Relaxed structures: Fm-3m KCl(110) on C2221 Y3TaO7(100)

3 cells of KCl(110) on 1 of Y3TaO7(100), with [1-1-2] along [001]; the film is strained by −2.9% and −3.2% in the plane and +2.5% along its normal. The learned potential PET-MAD placed the film on the substrate, for up to three pairs of terminations. DFT then relaxed up to 6 Å on each side of the interface, with the rest of the substrate held and the rest of the film rigid, and the same atoms of each slab alone.

The interface (27 Cl, 27 K, 70 O, 10 Ta and 30 Y atoms), relaxed in r2SCAN+rVV10:
164
Lattice="7.4245 0 0 0 10.4666 0 0 0 51.84" pbc="T T F"
O 3.774 9.032 6.623
Y 2.032 7.79 6.866
O 0.135 6.504 7.05
Y 5.387 7.5 6.98
O 3.511 6.337 7.118
O 4.539 3.683 7.628
O 1.843 4.64 8.522
O 5.846 8.801 8.497
Y 3.717 10.335 8.543
O 1.893 1.14 8.635
Ta 3.817 4.973 8.567
O 1.731 8.833 8.638
Ta 0.07 5.366 8.722
O 5.585 5.987 8.682
O 5.502 1.006 8.923
Y 7.42 10.43 9.046
O 7.055 3.767 9.607
Y 1.805 2.714 10.153
O 3.789 3.909 10.231
O 0.275 6.437 10.201
O 3.564 6.517 10.201
Y 5.551 7.633 10.413
Y 5.457 2.421 10.554
Y 1.97 7.976 10.684
O 3.978 9.224 10.831
O 0.203 1.313 10.891
O 7.219 9.139 10.904
O 3.346 1.372 11.1
Y 3.68 5.197 12.156
Ta 0 0 12.388
Ta 3.712 0 12.373
O 5.568 0.704 12.38
O 5.568 3.781 12.38
O 1.856 3.882 12.38
O 5.568 6.585 12.38
O 1.856 6.686 12.38
O 1.856 9.762 12.38
Y 0 5.233 12.575
O 0.308 1.335 13.753
O 7.117 9.132 13.753
O 3.524 1.288 13.904
O 3.9 9.179 13.904
Y 5.622 2.433 14.115
Y 1.802 8.034 14.115
Y 1.91 2.801 14.371
Y 5.515 7.666 14.371
O 7.236 3.945 14.582
O 0.188 6.521 14.582
O 4.02 3.898 14.734
O 3.405 6.568 14.734
Y 3.712 0 15.911
O 5.568 1.351 16.106
O 1.856 1.453 16.106
O 1.856 4.529 16.106
Ta 0 5.233 16.114
Ta 3.712 5.233 16.099
O 5.568 5.938 16.106
O 5.568 9.014 16.106
O 1.856 9.116 16.106
Y 0 0 16.301
O 7.117 3.898 17.478
O 0.308 6.568 17.478
O 3.9 3.945 17.63
O 3.524 6.521 17.63
Y 1.802 2.801 17.841
Y 5.622 7.666 17.841
Y 5.515 2.433 18.097
Y 1.91 8.034 18.097
O 0.188 1.288 18.308
O 7.236 9.179 18.308
O 3.405 1.335 18.459
O 4.02 9.132 18.459
Y 3.712 5.233 19.637
Ta 0.011 0.025 19.838
Ta 3.708 0 19.808
O 5.577 0.651 19.841
O 1.828 6.638 19.771
O 5.608 6.553 19.789
O 1.85 9.73 19.833
O 5.465 3.725 19.937
O 1.928 3.815 19.928
Y 0.033 5.157 20.064
O 0.337 1.342 21.179
O 3.537 1.288 21.344
O 3.931 9.113 21.282
O 7.174 9.193 21.351
Y 1.773 7.938 21.489
Y 5.652 2.378 21.706
Y 5.597 7.61 21.784
O 3.498 6.353 21.874
O 7.297 3.88 22
O 0.161 6.479 21.955
Y 1.916 2.684 22.097
O 4.162 3.622 22.927
Y 3.744 10.355 23.193
Ta 3.661 5.366 23.444
O 5.63 1.039 23.468
O 5.561 5.968 23.546
O 2.022 8.809 23.511
O 1.854 1.092 23.579
O 1.879 4.6 23.561
Ta 7.364 5.048 23.596
Y 0.015 10.275 23.559
O 5.355 8.752 23.659
O 6.858 3.783 24.755
O 0.38 6.474 24.913
O 3.436 6.352 25.067
Y 5.817 7.51 25.316
Y 1.824 7.988 25.419
O 7.405 9.12 25.518
K 4.753 2.734 25.766
K 1.442 4.646 26.54
Cl 3.985 9.165 26.775
Cl 1.813 1.895 27.276
Cl 5.916 5.552 27.334
K 6.744 0.297 27.369
Cl 5.141 1.901 29.338
Cl 2.452 5.565 29.337
K 2.665 0.158 29.501
K 0.079 3.723 29.519
Cl 0.139 8.87 29.453
K 4.973 7.221 29.559
K 3.78 3.707 31.549
K 6.302 0.199 31.7
Cl 1.342 1.938 31.689
Cl 6.25 5.433 31.728
K 1.317 7.167 31.695
Cl 3.806 8.938 31.757
K 2.561 0.2 33.956
Cl 5.036 1.944 33.956
K 0.086 3.689 33.956
Cl 2.561 5.433 33.956
K 5.036 7.178 33.956
Cl 0.086 8.922 33.956
K 6.273 0.2 36.218
Cl 1.323 1.944 36.218
K 3.798 3.689 36.218
Cl 6.273 5.433 36.218
K 1.323 7.178 36.218
Cl 3.798 8.922 36.218
K 2.561 0.2 38.479
Cl 5.036 1.944 38.479
K 0.086 3.689 38.479
Cl 2.561 5.433 38.479
K 5.036 7.178 38.479
Cl 0.086 8.922 38.479
K 6.273 0.2 40.741
Cl 1.323 1.944 40.741
K 3.798 3.689 40.741
Cl 6.273 5.433 40.741
K 1.323 7.178 40.741
Cl 3.798 8.922 40.741
K 2.567 0.196 43.028
Cl 5.037 1.949 43.019
K 0.092 3.685 43.028
Cl 2.562 5.437 43.019
K 5.041 7.174 43.028
Cl 0.087 8.926 43.019
K 6.272 0.206 45.179
Cl 1.331 1.94 45.233
K 3.797 3.695 45.179
Cl 6.28 5.429 45.233
K 1.322 7.184 45.179
Cl 3.805 8.918 45.233

The strained slab of Fm-3m KCl(110) alone (27 Cl and 27 K atoms), relaxed in r2SCAN+rVV10:
54
Lattice="7.4245 0 0 0 10.4666 0 0 0 32" pbc="T T F"
Cl 1.323 1.94 6.982
K 3.796 3.689 7.05
Cl 6.275 5.433 6.986
Cl 3.796 8.915 6.995
K 6.28 0.183 7.063
K 1.322 7.17 7.074
K 2.556 0.206 9.184
Cl 5.034 1.939 9.219
K 0.086 3.686 9.179
Cl 2.564 5.424 9.231
K 5.033 7.173 9.193
Cl 0.084 8.917 9.239
K 6.268 0.196 11.502
Cl 1.318 1.941 11.477
K 3.799 3.68 11.503
Cl 6.27 5.428 11.479
K 1.323 7.171 11.503
Cl 3.792 8.919 11.478
K 2.555 0.195 13.741
Cl 5.03 1.939 13.741
K 0.08 3.684 13.741
Cl 2.555 5.428 13.741
K 5.03 7.173 13.741
Cl 0.08 8.917 13.741
K 6.267 0.195 16.002
Cl 1.317 1.939 16.002
K 3.792 3.684 16.002
Cl 6.267 5.428 16.002
K 1.317 7.173 16.002
Cl 3.792 8.917 16.002
K 2.555 0.195 18.264
Cl 5.03 1.939 18.264
K 0.08 3.684 18.264
Cl 2.555 5.428 18.264
K 5.03 7.173 18.264
Cl 0.08 8.917 18.264
K 6.267 0.195 20.525
Cl 1.317 1.939 20.525
K 3.792 3.684 20.525
Cl 6.267 5.428 20.525
K 1.317 7.173 20.525
Cl 3.792 8.917 20.525
K 2.56 0.191 22.812
Cl 5.031 1.944 22.803
K 0.086 3.68 22.812
Cl 2.556 5.432 22.803
K 5.035 7.168 22.812
Cl 0.081 8.921 22.803
K 6.266 0.201 24.963
Cl 1.325 1.935 25.018
K 3.791 3.69 24.963
Cl 6.274 5.424 25.018
K 1.316 7.178 24.963
Cl 3.799 8.913 25.018

The interface (27 Cl, 27 K, 70 O, 10 Ta and 30 Y atoms), relaxed in r2SCAN+rVV10:
164
Lattice="7.4245 0 0 0 10.4666 0 0 0 51.84" pbc="T T F"
O 0.413 5.611 6.606
Y 1.815 3.129 6.818
O 3.755 4.042 6.896
Y 1.049 7.57 7.205
O 2.961 6.764 7.359
O 7.152 3.184 7.6
O 2.068 1.515 8.114
O 5.766 9.066 8.22
Ta 7.239 4.912 8.298
Ta 3.649 5.288 8.3
O 5.527 5.796 8.381
O 1.768 9.242 8.44
O 1.812 4.465 8.548
Y 3.767 0.017 8.715
O 5.461 1.238 8.702
Y 7.32 0.109 8.766
O 0.408 6.809 9.133
O 3.895 3.985 9.916
Y 5.638 7.654 9.881
O 3.587 6.558 9.991
Y 1.843 2.89 10.183
O 7.234 4.229 10.158
Y 5.589 2.62 10.341
Y 1.926 7.981 10.384
O 0.251 1.337 10.628
O 4.019 9.2 10.64
O 7.191 9.176 10.645
O 3.355 1.291 10.733
Y 3.76 5.263 11.905
Ta 0 0 12.149
Ta 3.712 0 12.134
O 5.568 0.704 12.141
O 5.568 3.781 12.141
O 1.856 3.882 12.141
O 5.568 6.585 12.141
O 1.856 6.686 12.141
O 1.856 9.762 12.141
Y 0 5.233 12.336
O 0.308 1.335 13.514
O 7.117 9.132 13.514
O 3.524 1.288 13.665
O 3.9 9.179 13.665
Y 5.622 2.433 13.876
Y 1.802 8.034 13.876
Y 1.91 2.801 14.132
Y 5.515 7.666 14.132
O 7.236 3.945 14.343
O 0.188 6.521 14.343
O 4.02 3.898 14.494
O 3.405 6.568 14.494
Y 3.712 0 15.672
O 5.568 1.351 15.867
O 1.856 1.453 15.867
O 1.856 4.529 15.867
Ta 0 5.233 15.874
Ta 3.712 5.233 15.859
O 5.568 5.938 15.867
O 5.568 9.014 15.867
O 1.856 9.116 15.867
Y 0 0 16.062
O 7.117 3.898 17.239
O 0.308 6.568 17.239
O 3.9 3.945 17.39
O 3.524 6.521 17.39
Y 1.802 2.801 17.602
Y 5.622 7.666 17.602
Y 5.515 2.433 17.858
Y 1.91 8.034 17.858
O 0.188 1.288 18.069
O 7.236 9.179 18.069
O 3.405 1.335 18.22
O 4.02 9.132 18.22
Y 3.712 5.233 19.398
O 5.631 6.529 19.52
O 1.773 6.632 19.508
Ta 3.72 0 19.57
O 5.59 0.718 19.619
O 5.485 3.747 19.645
O 1.858 9.742 19.598
Ta 0.026 10.454 19.591
O 1.944 3.789 19.69
Y 0.046 5.155 19.8
O 7.038 9.111 20.938
O 3.962 9.084 21.026
O 0.357 1.192 21.149
O 3.47 1.245 21.1
Y 1.831 7.842 21.318
Y 5.649 2.438 21.361
Y 5.507 7.515 21.491
O 3.484 6.289 21.571
O 7.323 3.85 21.709
Y 2.004 2.794 21.845
O 0.134 6.443 21.77
O 4.138 3.711 22.509
O 1.762 9.293 22.932
Y 3.673 10.286 22.936
Y 7.301 10.255 22.997
O 5.532 1.164 23.229
O 5.507 5.974 23.226
O 1.777 4.677 23.314
Ta 7.274 5.077 23.341
Ta 3.54 5.502 23.442
O 5.617 8.881 23.378
O 2.642 1.656 23.749
O 6.6 3.636 24.338
O 3.497 7.195 24.271
Y 4.511 2.677 24.496
O 0.119 6.273 24.834
Y 5.694 7.425 24.928
O 3.818 4.633 25.119
Cl 0.089 9.604 25.814
K 1.3 3.524 25.902
K 2.018 7.231 26.341
Cl 3.617 1.986 27.108
Cl 4.965 7.303 27.483
K 5.745 0.198 27.814
K 4.441 4.447 29.019
Cl 6.917 2.519 29.323
Cl 1.761 5.978 29.279
K 2.03 0.901 29.556
K 6.808 7.736 29.772
Cl 4.322 9.56 30.033
Cl 3.183 2.695 31.685
K 0.65 4.277 31.654
Cl 0.67 9.602 31.741
Cl 5.562 5.939 31.752
K 3.035 7.627 31.763
K 5.638 0.958 31.862
K 1.887 0.827 34.042
Cl 6.837 2.571 34.042
K 4.362 4.316 34.042
Cl 1.887 6.06 34.042
K 6.837 7.804 34.042
Cl 4.362 9.549 34.042
K 5.599 0.827 36.303
Cl 3.124 2.571 36.303
K 0.65 4.316 36.303
Cl 5.599 6.06 36.303
K 3.124 7.804 36.303
Cl 0.65 9.549 36.303
K 1.887 0.827 38.565
Cl 6.837 2.571 38.565
K 4.362 4.316 38.565
Cl 1.887 6.06 38.565
K 6.837 7.804 38.565
Cl 4.362 9.549 38.565
K 5.599 0.827 40.827
Cl 3.124 2.571 40.827
K 0.65 4.316 40.827
Cl 5.599 6.06 40.827
K 3.124 7.804 40.827
Cl 0.65 9.549 40.827
K 1.893 0.831 43.114
Cl 6.838 2.567 43.104
K 4.367 4.32 43.114
Cl 1.888 6.056 43.104
K 6.842 7.808 43.114
Cl 4.363 9.545 43.104
K 5.598 0.821 45.265
Cl 3.131 2.575 45.319
K 0.648 4.31 45.265
Cl 5.606 6.064 45.319
K 3.123 7.799 45.265
Cl 0.657 9.553 45.319
